Relaxed crystal structures

CaTi2SnO6 (P21/m), relaxed in r2SCAN:
{"group": "P2_1/m", "cell": {"a": 5.47, "b": 7.705, "c": 5.508, "beta": 90.4}, "sites": [["Sn", "2e", -0.0223, 0.25, 0.9813], ["Ca", "2e", 0.5189, 0.25, 0.5017], ["Ti", "2b", 0.5, 0, 0], ["Ti", "2c", 0, 0, 0.5], ["O", "2e", 0.5183, 0.25, 0.0701], ["O", "2e", 0.9862, 0.25, 0.4444], ["O", "4f", 0.2817, 0.0344, 0.718], ["O", "4f", 0.7706, 0.0378, 0.7713]]}

CaTi2SnO6 (Cmc21), relaxed in r2SCAN:
{"group": "Cmc2_1", "cell": {"a": 7.584, "b": 7.664, "c": 8.447}, "sites": [["Ca", "4a", 0, 0.0094, 0], ["Ti", "8b", 0.2499, 0.2509, 0.2301], ["Sn", "4a", 0, 0.4797, 0.506], ["O", "4a", 0, 0.2007, 0.225], ["O", "4a", 0, 0.2385, 0.6562], ["O", "8b", 0.2152, 0.2345, 0.9353], ["O", "8b", 0.2247, 0.4929, 0.1753]]}

CaHgTi2O6 (R3), relaxed in r2SCAN:
{"group": "R3", "cell": {"a": 5.413, "c": 13.523}, "sites": [["Hg", "3a", 0, 0, 0.004], ["Ca", "3a", 0, 0, 0.5144], ["Ti", "3a", 0, 0, 0.2527], ["Ti", "3a", 0, 0, 0.7573], ["O", "9b", 0.42, 0.0026, -0.0084], ["O", "9b", 0.9995, 0.5723, 0.4934]]}

CaAuTiNbO6 (R3), relaxed in r2SCAN:
{"group": "R3", "cell": {"a": 5.473, "c": 13.856}, "sites": [["Au", "3a", 0, 0, 0], ["Ca", "3a", 0, 0, 0.5259], ["Ti", "3a", 0, 0, 0.2617], ["Nb", "3a", 0, 0, 0.7627], ["O", "9b", 0.4348, 0.0027, -0.0059], ["O", "9b", 0.9973, 0.5757, 0.4963]]}

CaAgTiNbO6 (R3), relaxed in r2SCAN:
{"group": "R3", "cell": {"a": 5.477, "c": 13.703}, "sites": [["Ag", "3a", 0, 0, 0], ["Ca", "3a", 0, 0, 0.5169], ["Ti", "3a", 0, 0, 0.2552], ["Nb", "3a", 0, 0, 0.7545], ["O", "9b", 0.4406, 0.0027, -0.0116], ["O", "9b", 0.9982, 0.5731, 0.4912]]}

CaHgTi2O6 (P42/nmc), relaxed in r2SCAN:
{"group": "P4_2/nmc", "origin": 2, "cell": {"a": 7.64, "c": 7.716}, "sites": [["Ca", "4d", 0.25, 0.25, 0.2267], ["Hg", "2a", 0.75, 0.25, 0.75], ["Hg", "2b", 0.75, 0.25, 0.25], ["Ti", "8e", 0, 0, 0], ["O", "8g", 0.25, 0.0506, -0.0283], ["O", "8g", 0.25, 0.5315, 0.55], ["O", "8f", 0.4612, 0.5388, 0.25]]}

Ca2AgAuTi4O12 (P42/nmc), relaxed in r2SCAN:
{"group": "P4_2/nmc", "origin": 2, "cell": {"a": 7.501, "c": 7.868}, "sites": [["Ca", "4d", 0.25, 0.25, 0.2262], ["Au", "2a", 0.75, 0.25, 0.75], ["Ag", "2b", 0.75, 0.25, 0.25], ["Ti", "8e", 0, 0, 0], ["O", "8g", 0.25, 0.045, -0.0374], ["O", "8g", 0.25, 0.5179, 0.5579], ["O", "8f", 0.441, 0.559, 0.25]]}

CaHgTi2O6 (Pmc21), relaxed in r2SCAN:
{"group": "Pmc2_1", "cell": {"a": 7.647, "b": 5.398, "c": 5.524}, "sites": [["Hg", "2a", 0, 0.7607, 0.02], ["Ca", "2b", 0.5, 0.7584, 0.9768], ["Ti", "4c", 0.2534, 0.7482, 0.5056], ["O", "2a", 0, 0.8279, 0.5204], ["O", "2b", 0.5, 0.6717, 0.5552], ["O", "4c", 0.2194, 0.4508, 0.3398], ["O", "4c", 0.2995, 0.0426, 0.7503]]}

CaHgTi2O6 (P42212), relaxed in r2SCAN:
{"group": "P4_22_12", "cell": {"a": 7.676, "c": 7.69}, "sites": [["Ca", "4d", 0, 0.5, 0.0237], ["Hg", "2a", 0, 0, 0], ["Hg", "2b", 0, 0, 0.5], ["Ti", "8g", 0.2443, 0.7486, 0.2492], ["O", "4e", 0.1983, 0.1983, 0], ["O", "4f", 0.2748, 0.2748, 0.5], ["O", "8g", 0.0071, 0.698, 0.2779], ["O", "8g", 0.0089, 0.7813, 0.6999]]}

TlCaTiNbO6 (R3), relaxed in r2SCAN:
{"group": "R3", "cell": {"a": 5.6, "c": 14.035}, "sites": [["Tl", "3a", 0, 0, 0.022], ["Ca", "3a", 0, 0, 0.5429], ["Ti", "3a", 0, 0, 0.2779], ["Nb", "3a", 0, 0, 0.7769], ["O", "9b", 0.4814, 0.0026, 0.0074], ["O", "9b", 1.003, 0.5652, 0.5108]]}

CaHgTi2O6 (I-42m), relaxed in r2SCAN:
{"group": "I-42m", "cell": {"a": 5.4, "c": 7.743}, "sites": [["Hg", "2a", 0, 0, 0], ["Ca", "2b", 0, 0, 0.5], ["Ti", "4d", 0, 0.5, 0.25], ["O", "4c", 0, 0.5, 0], ["O", "8i", 0.1877, 0.1877, 0.2451]]}
